Relaxed structures from a DFT study of a free-standing (101) film of 8 cation layers cut from polar orthorhombic (Pca21) ZrO2; polar axis c, 1×2 cell, with 3 × (F⁻ added on the positive face and O replaced by F on the negative face) per 74 Å² cell

They can include metastable forms, forms that only their symmetry keeps from distorting, and reference structures, such as a clean host or a free molecule. Many lattices were held, and may come from another functional. Learned potentials proposed many of the starting structures, and made any amorphous part.

A film (6 F, 61 O and 32 Zr atoms), relaxed in r2SCAN+rVV10:
99
Lattice="5.0622 0 0 0 14.6506 0 0 0 30.7" pbc="T T F"
F 1.016 4.227 6.997
F 4.987 8.233 7.988
O 1.842 13.238 8.179
F 4.489 0.918 8.639
O 2.115 2.174 8.907
Zr 1.278 4.194 8.897
O 2.562 5.864 8.868
O 2.262 9.637 8.951
Zr 1.295 0.312 9.135
Zr 1.444 7.647 9.1
Zr 1.284 11.572 9.09
O 4.421 11.312 9.396
O 4.474 3.783 9.518
O 0.358 6.146 9.961
O 0.555 13.462 10.372
Zr 3.611 2.222 10.49
O 2.788 0.135 10.644
Zr 3.656 9.67 10.586
O 2.793 7.637 10.727
O 2.221 3.889 10.798
Zr 3.664 5.596 10.759
O 0.408 8.771 10.756
O 2.25 11.405 10.843
O 0.423 1.452 10.981
Zr 3.832 12.947 11.078
O 4.6 11.309 12.013
O 4.527 4.252 12.164
Zr 1.369 0.323 12.438
Zr 1.346 7.677 12.388
O 2.814 1.956 12.497
O 2.231 5.694 12.524
O 2.761 9.427 12.507
O 4.594 6.852 12.624
Zr 1.327 3.724 12.705
O 2.348 13.001 12.724
Zr 1.381 11.085 12.815
O 4.627 14.051 12.784
O 0.46 2.023 13.643
O 0.475 9.337 13.58
Zr 3.765 5.684 14.095
O 2.341 7.454 14.296
O 2.294 0.159 14.435
O 2.756 3.68 14.414
Zr 3.734 9.102 14.446
Zr 3.708 13.073 14.386
Zr 3.712 1.797 14.493
O 0.498 4.813 14.541
O 2.773 11.045 14.518
O 0.442 12.082 14.537
O 4.67 7.397 15.317
O 4.647 0.116 15.47
Zr 1.407 3.811 16.098
O 2.831 5.536 16.124
Zr 1.401 7.183 16.186
O 2.308 9.116 16.237
O 4.685 10.07 16.21
Zr 1.371 11.138 16.151
O 4.678 2.838 16.326
O 2.748 12.909 16.277
O 2.338 1.817 16.357
Zr 1.361 14.571 16.404
O 0.493 5.513 17.196
O 0.394 12.807 17.209
Zr 3.713 9.253 17.816
Zr 3.748 1.918 17.957
O 2.822 7.247 18.036
O 0.406 8.143 17.977
O 2.371 10.973 18.032
O 2.351 3.734 18.067
Zr 3.768 5.333 18.053
O 0.395 0.829 18.19
Zr 3.731 12.632 18.217
O 2.786 14.543 18.23
O 4.736 10.8 18.896
O 4.703 3.607 19.042
Zr 1.329 7.374 19.532
O 2.666 1.855 19.818
O 4.71 6.216 19.85
Zr 1.424 0.008 19.871
O 2.785 9.098 19.853
Zr 1.413 3.471 20.014
O 2.246 5.496 19.992
O 2.299 12.63 19.989
O 4.799 13.401 20.038
Zr 1.319 10.777 20.098
O 0.52 8.763 20.785
O 0.383 1.675 20.923
Zr 3.698 5.532 21.432
Zr 3.809 9.271 21.589
O 5.004 11.081 21.605
Zr 3.694 12.682 21.624
O 2.653 14.626 21.608
O 2.874 3.63 21.686
Zr 3.675 1.725 21.828
F 0.386 4.494 21.763
O 2.567 10.852 21.893
O 3.362 7.339 22.199
F 4.677 13.619 23.025
F 4.009 1.919 23.703

A film (6 F, 61 O and 32 Zr atoms), relaxed in r2SCAN+rVV10:
99
Lattice="5.0622 0 0 0 14.6506 0 0 0 30.7" pbc="T T F"
F 0.871 4.237 7.012
O 1.787 13.229 8.111
F 4.443 0.899 8.562
F 4.532 8.477 8.664
O 2.061 2.172 8.875
Zr 1.2 4.161 8.906
O 2.409 5.866 8.886
O 2.075 9.628 8.909
Zr 1.24 0.284 9.085
Zr 1.239 11.584 9.084
Zr 1.314 7.692 9.252
O 4.37 11.293 9.371
O 4.402 3.792 9.557
O 0.242 6.186 10.075
O 0.541 13.413 10.312
Zr 3.545 2.166 10.458
Zr 3.666 9.623 10.526
O 2.749 0.109 10.592
O 2.737 7.626 10.735
O 2.151 3.873 10.812
Zr 3.537 5.576 10.757
O 2.261 11.351 10.817
O 0.362 1.4 10.908
O 0.439 8.835 10.972
Zr 3.815 12.897 11.055
O 4.616 11.316 12.018
O 4.502 4.422 12.245
Zr 1.355 0.31 12.394
O 2.798 1.954 12.45
O 2.222 5.737 12.542
Zr 1.362 7.718 12.536
O 2.803 9.397 12.519
Zr 1.284 3.768 12.743
O 2.346 12.981 12.679
O 4.623 14.04 12.729
Zr 1.414 11.056 12.809
O 4.555 7.104 12.929
O 0.431 2.027 13.561
O 0.571 9.422 13.773
Zr 3.754 5.696 14.163
Zr 3.742 13.039 14.339
O 2.293 0.14 14.369
O 2.73 3.679 14.398
O 2.319 7.433 14.417
Zr 3.692 1.788 14.451
Zr 3.783 9.054 14.506
O 2.84 11.025 14.495
O 0.502 12.122 14.543
O 0.497 4.841 14.564
O 4.64 0.102 15.408
O 4.664 7.479 15.573
Zr 1.412 3.813 16.121
Zr 1.424 11.099 16.123
O 2.854 5.523 16.163
O 2.782 12.879 16.23
O 2.329 1.798 16.273
O 4.678 2.81 16.252
Zr 1.428 7.2 16.35
O 2.375 9.118 16.304
O 4.706 10.154 16.334
Zr 1.368 14.545 16.318
O 0.518 5.478 17.223
O 0.45 12.818 17.227
Zr 3.727 1.923 17.869
Zr 3.801 9.201 17.913
O 2.383 3.664 18.021
O 2.387 10.966 18.049
O 0.407 0.849 18.081
Zr 3.783 5.303 18.092
O 2.847 7.206 18.138
Zr 3.749 12.628 18.141
O 2.796 14.552 18.121
O 0.512 8.2 18.201
O 4.712 3.556 19.003
O 4.73 10.885 19.062
Zr 1.377 0.006 19.71
O 2.71 1.791 19.815
Zr 1.502 7.321 19.795
O 2.778 9.109 19.842
O 2.405 5.327 19.921
O 4.838 6.202 19.876
O 2.267 12.673 19.905
Zr 1.445 10.726 20.003
O 4.678 13.563 19.951
Zr 1.335 3.488 20.094
O 0.372 1.621 20.803
O 0.524 8.91 20.967
Zr 3.816 5.319 21.428
Zr 3.62 12.85 21.494
Zr 3.663 1.552 21.61
O 2.403 14.565 21.586
O 0.465 4.419 21.692
O 2.86 10.935 21.726
F 0.318 11.669 21.696
O 2.965 3.4 21.841
O 2.977 7.209 21.759
Zr 3.792 9.082 21.8
F 4.547 14.386 22.689
F 4.183 9.115 23.688

A film (6 F, 61 O and 32 Zr atoms), relaxed in r2SCAN+rVV10:
99
Lattice="5.0622 0 0 0 14.6506 0 0 0 30.6" pbc="T T F"
F 1.026 4.224 6.987
F 4.988 8.238 7.986
O 1.838 13.226 8.171
F 4.488 0.906 8.621
O 2.114 2.167 8.899
Zr 1.276 4.191 8.889
O 2.561 5.862 8.863
O 2.262 9.63 8.947
Zr 1.292 0.305 9.123
Zr 1.442 7.642 9.095
Zr 1.282 11.563 9.087
O 4.419 11.306 9.398
O 4.472 3.777 9.506
O 0.353 6.141 9.949
O 0.557 13.455 10.367
Zr 3.608 2.216 10.478
O 2.789 0.126 10.632
Zr 3.653 9.663 10.585
O 2.79 7.632 10.725
O 2.218 3.886 10.79
Zr 3.663 5.59 10.754
O 0.407 8.768 10.754
O 2.248 11.395 10.84
O 0.419 1.438 10.962
Zr 3.831 12.939 11.07
O 4.599 11.307 12.017
O 4.526 4.241 12.151
Zr 1.366 0.315 12.421
Zr 1.344 7.673 12.386
O 2.81 1.949 12.483
O 2.23 5.689 12.52
O 2.761 9.424 12.507
O 4.594 6.843 12.616
Zr 1.325 3.717 12.698
O 2.346 12.994 12.715
Zr 1.381 11.082 12.815
O 4.626 14.039 12.777
O 0.458 2.007 13.619
O 0.473 9.337 13.581
Zr 3.761 5.679 14.091
O 2.338 7.457 14.292
O 2.298 0.145 14.423
O 2.749 3.668 14.406
Zr 3.734 9.102 14.448
Zr 3.709 13.064 14.38
Zr 3.714 1.788 14.479
O 0.49 4.805 14.529
O 2.775 11.045 14.519
O 0.45 12.084 14.549
O 4.666 7.399 15.309
O 4.652 0.095 15.453
Zr 1.399 3.801 16.093
O 2.825 5.531 16.108
Zr 1.399 7.177 16.178
O 2.308 9.124 16.244
O 4.686 10.082 16.223
Zr 1.378 11.137 16.157
O 2.329 1.802 16.341
O 4.68 2.793 16.283
O 2.758 12.902 16.292
Zr 1.364 14.56 16.379
O 0.483 5.514 17.181
O 0.402 12.806 17.235
Zr 3.716 9.245 17.821
Zr 3.731 1.935 17.939
O 2.346 3.72 18.033
Zr 3.75 5.317 18.048
O 2.816 7.24 18.011
O 0.398 8.138 17.964
O 2.369 10.981 18.065
O 0.405 0.802 18.17
Zr 3.746 12.642 18.246
O 2.809 14.564 18.237
O 4.704 3.566 18.928
O 4.73 10.806 18.935
Zr 1.324 7.338 19.506
Zr 1.401 0.042 19.809
O 2.812 9.048 19.843
O 2.74 1.919 19.89
O 4.725 6.166 19.857
O 2.258 5.485 19.958
Zr 1.333 3.482 20.052
Zr 1.362 10.751 20.081
O 2.307 12.661 20.057
O 4.822 13.412 20.087
O 0.445 1.574 20.831
O 0.557 8.752 20.757
Zr 3.68 5.487 21.459
F 2.792 0.059 21.608
O 5.032 4.004 21.645
Zr 3.854 9.206 21.583
O 0.001 11.058 21.637
Zr 3.741 12.566 21.658
Zr 3.846 2.199 21.775
O 2.548 3.766 21.812
O 2.603 10.791 21.853
O 3.457 7.339 22.256
F 4.109 13.219 23.419
F 3.949 1.72 23.613

A film (6 F, 61 O and 32 Zr atoms), relaxed in r2SCAN+rVV10:
99
Lattice="5.0622 0 0 0 14.6506 0 0 0 30.7" pbc="T T F"
F 0.963 11.59 7.01
O 1.817 5.925 8.151
F 4.47 8.236 8.618
F 4.569 1.165 8.662
O 2.111 2.319 8.922
O 2.093 9.509 8.905
Zr 1.242 11.531 8.912
O 2.481 13.222 8.902
Zr 1.26 4.277 9.102
Zr 1.277 7.64 9.124
Zr 1.361 0.372 9.239
O 4.389 3.99 9.38
O 4.437 11.115 9.523
O 0.282 13.484 9.994
O 0.565 6.107 10.357
Zr 3.689 2.312 10.531
Zr 3.593 9.536 10.485
O 2.78 7.449 10.63
O 2.747 0.307 10.758
O 2.275 4.032 10.834
O 2.188 11.218 10.811
Zr 3.607 12.912 10.789
O 0.455 1.495 10.963
O 0.403 8.75 10.955
Zr 3.831 5.589 11.071
O 4.626 3.977 12.006
O 4.522 11.597 12.175
Zr 1.372 7.63 12.417
Zr 1.361 0.36 12.511
O 2.817 2.073 12.537
O 2.807 9.283 12.482
O 2.231 13.025 12.565
O 2.356 5.646 12.705
Zr 1.313 11.055 12.727
O 4.585 14.219 12.724
Zr 1.408 3.716 12.811
O 4.631 6.719 12.763
O 0.46 9.336 13.617
O 0.528 2.036 13.715
Zr 3.76 13.015 14.155
O 2.345 0.114 14.391
Zr 3.735 5.719 14.361
O 2.304 7.467 14.398
O 2.759 11.006 14.422
Zr 3.752 1.766 14.506
O 2.805 3.703 14.522
O 0.47 4.755 14.528
Zr 3.711 9.112 14.47
O 0.491 12.126 14.563
O 4.678 0.08 15.416
O 4.651 7.434 15.454
Zr 1.392 3.794 16.148
Zr 1.417 11.127 16.111
O 2.767 5.575 16.24
O 2.829 12.848 16.183
O 2.336 1.782 16.301
O 4.681 2.794 16.308
O 2.357 9.129 16.308
O 4.702 10.125 16.302
Zr 1.394 14.514 16.309
Zr 1.383 7.239 16.352
O 0.432 5.486 17.183
O 0.487 12.807 17.253
Zr 3.719 1.911 17.903
Zr 3.776 9.224 17.917
O 2.358 3.673 18.046
O 2.386 10.971 18.048
O 0.399 0.839 18.098
Zr 3.753 5.313 18.146
Zr 3.749 12.634 18.107
O 2.796 14.539 18.125
O 2.822 7.229 18.162
O 0.474 8.182 18.18
O 4.689 3.568 19.038
O 4.726 10.878 19.044
Zr 1.364 14.648 19.711
O 2.691 1.788 19.831
Zr 1.479 7.337 19.804
O 4.812 6.208 19.894
O 2.753 9.122 19.851
O 2.266 12.674 19.903
O 2.372 5.339 19.952
Zr 1.434 10.743 20.001
O 4.675 13.554 19.955
Zr 1.315 3.486 20.123
O 0.352 1.619 20.818
O 0.497 8.914 20.955
Zr 3.793 5.325 21.455
Zr 3.612 12.851 21.493
Zr 3.645 1.549 21.626
O 2.39 14.561 21.594
O 0.441 4.425 21.719
O 2.845 10.941 21.735
F 0.304 11.659 21.697
O 2.96 7.221 21.777
Zr 3.777 9.092 21.809
O 2.942 3.401 21.854
F 4.534 14.388 22.697
F 4.2 9.121 23.69

A film (6 F, 61 O and 32 Zr atoms), relaxed in r2SCAN+rVV10:
99
Lattice="5.0622 0 0 0 14.6506 0 0 0 30.7" pbc="T T F"
F 1.207 11.501 7.002
F 0.096 0.789 7.901
F 4.937 7.867 8.062
O 2.527 5.771 8.793
Zr 1.338 11.455 8.913
O 2.633 13.16 8.921
O 2.334 2.214 9.014
O 2.287 9.458 9.005
Zr 1.39 4.104 9.135
Zr 1.498 0.241 9.153
Zr 1.463 7.586 9.167
O 4.534 3.756 9.426
O 4.527 11.026 9.444
O 0.394 13.389 9.971
O 0.486 6.027 10.182
Zr 3.679 9.612 10.639
Zr 3.713 2.275 10.687
O 2.832 0.246 10.826
O 0.444 1.336 10.824
O 2.836 7.514 10.805
O 0.433 8.635 10.848
O 2.226 11.247 10.84
Zr 3.71 12.889 10.797
O 2.231 3.943 10.898
Zr 3.753 5.591 10.869
O 4.575 3.998 12
O 4.566 11.352 12.006
Zr 1.378 0.316 12.47
Zr 1.365 7.627 12.456
O 2.763 2.058 12.601
O 2.761 9.346 12.58
O 2.296 12.991 12.636
O 2.31 5.653 12.678
O 4.645 6.688 12.722
O 4.665 14.026 12.681
Zr 1.335 3.738 12.84
Zr 1.347 11.057 12.751
O 0.432 1.986 13.61
O 0.43 9.316 13.607
Zr 3.736 13.047 14.23
Zr 3.711 5.735 14.29
O 2.334 0.142 14.408
O 2.31 7.475 14.423
Zr 3.717 1.797 14.543
O 2.756 3.714 14.547
Zr 3.713 9.131 14.516
O 2.769 11.037 14.502
O 0.442 12.061 14.542
O 0.425 4.739 14.558
O 4.683 0.072 15.402
O 4.659 7.43 15.435
Zr 1.39 11.15 16.133
Zr 1.377 3.817 16.183
O 2.764 5.597 16.249
O 2.79 12.9 16.232
O 2.333 1.8 16.346
O 4.697 2.75 16.301
O 4.688 10.118 16.348
Zr 1.38 14.558 16.348
Zr 1.366 7.24 16.362
O 2.322 9.14 16.358
O 0.413 5.511 17.22
O 0.449 12.812 17.217
Zr 3.727 1.938 17.953
Zr 3.724 9.248 17.955
O 0.435 0.834 18.149
O 2.351 3.704 18.054
O 2.353 11.023 18.09
Zr 3.759 12.672 18.133
Zr 3.719 5.338 18.158
O 2.784 7.248 18.21
O 0.394 8.158 18.204
O 2.838 14.584 18.188
O 4.687 3.568 18.949
O 4.69 10.899 19.081
Zr 1.446 0.1 19.79
Zr 1.39 7.375 19.821
O 2.699 1.901 19.894
O 2.668 9.156 19.866
O 4.803 13.5 19.945
O 2.258 5.365 19.96
O 4.766 6.162 20.041
Zr 1.397 10.796 20.031
O 2.288 12.735 19.955
Zr 1.261 3.44 20.118
O 0.387 1.532 20.844
O 0.404 8.97 20.955
Zr 3.659 12.859 21.433
Zr 3.569 5.366 21.499
O 2.882 0.004 21.739
O 4.975 3.933 21.685
O 2.835 10.951 21.749
Zr 3.779 2.038 21.846
O 2.761 7.271 21.777
Zr 3.691 9.103 21.832
F 0.342 11.74 21.809
O 2.496 3.647 21.886
F 4.13 1.664 23.697
F 4.161 9.005 23.698

A film (6 F, 61 O and 32 Zr atoms), relaxed in r2SCAN+rVV10:
99
Lattice="5.0622 0 0 0 14.6506 0 0 0 30.7" pbc="T T F"
F 1.194 11.503 6.993
F 0.069 0.786 7.917
F 4.963 7.86 8.013
O 2.538 5.771 8.785
Zr 1.34 11.452 8.903
O 2.632 13.156 8.907
O 2.33 2.211 8.994
O 2.292 9.459 8.992
Zr 1.498 0.24 9.14
Zr 1.39 4.103 9.116
Zr 1.465 7.584 9.149
O 4.536 3.744 9.402
O 4.528 11.03 9.439
O 0.399 13.391 9.971
O 0.48 6.019 10.147
Zr 3.679 9.611 10.628
Zr 3.715 2.273 10.667
O 2.834 0.246 10.809
O 0.447 1.339 10.815
Zr 3.751 5.59 10.847
O 2.835 7.514 10.792
O 0.43 8.628 10.824
O 2.226 11.246 10.83
Zr 3.711 12.889 10.785
O 2.232 3.94 10.879
O 4.576 3.995 11.977
O 4.567 11.358 12.003
Zr 1.368 7.629 12.441
Zr 1.377 0.314 12.454
O 2.762 2.055 12.586
O 2.764 9.347 12.564
O 2.296 12.994 12.62
O 2.311 5.652 12.659
O 4.65 6.685 12.7
Zr 1.349 11.061 12.741
O 4.661 14.032 12.673
Zr 1.334 3.737 12.82
O 0.431 1.99 13.605
O 0.435 9.318 13.587
Zr 3.734 13.048 14.219
Zr 3.715 5.735 14.271
O 2.325 0.14 14.394
O 2.319 7.475 14.403
Zr 3.71 1.801 14.523
O 2.758 3.716 14.525
O 0.427 4.736 14.536
Zr 3.717 9.131 14.501
O 2.77 11.038 14.485
O 0.449 12.079 14.542
O 4.663 0.083 15.394
O 4.669 7.429 15.42
Zr 1.399 11.145 16.126
Zr 1.381 3.83 16.164
O 2.771 5.594 16.226
O 2.785 12.891 16.218
O 2.312 1.805 16.324
O 4.675 2.793 16.309
Zr 1.381 7.249 16.347
O 2.345 9.141 16.329
O 4.703 10.114 16.319
Zr 1.367 14.547 16.325
O 0.435 5.508 17.201
O 0.444 12.825 17.242
Zr 3.701 1.941 17.919
Zr 3.759 9.244 17.938
O 0.369 0.848 18.108
O 2.352 3.7 18.058
Zr 3.739 5.342 18.141
O 2.369 10.998 18.065
Zr 3.724 12.664 18.135
O 2.811 7.25 18.172
O 0.454 8.194 18.189
O 2.771 14.569 18.15
O 4.681 3.589 19.038
O 4.709 10.904 19.06
Zr 1.343 0.026 19.732
O 2.668 1.817 19.849
Zr 1.457 7.358 19.807
O 4.796 6.227 19.904
O 2.732 9.145 19.867
O 2.242 12.7 19.924
O 2.357 5.365 19.96
Zr 1.414 10.766 20.02
O 4.655 13.575 19.973
Zr 1.297 3.517 20.136
O 0.328 1.645 20.828
O 0.476 8.936 20.967
Zr 3.775 5.352 21.464
Zr 3.591 12.877 21.514
Zr 3.624 1.577 21.643
O 2.371 14.588 21.613
O 0.422 4.448 21.731
F 0.283 11.684 21.717
O 2.945 7.242 21.794
Zr 3.757 9.113 21.825
O 2.826 10.965 21.752
O 2.924 3.429 21.87
F 4.515 14.413 22.714
F 4.173 9.14 23.707
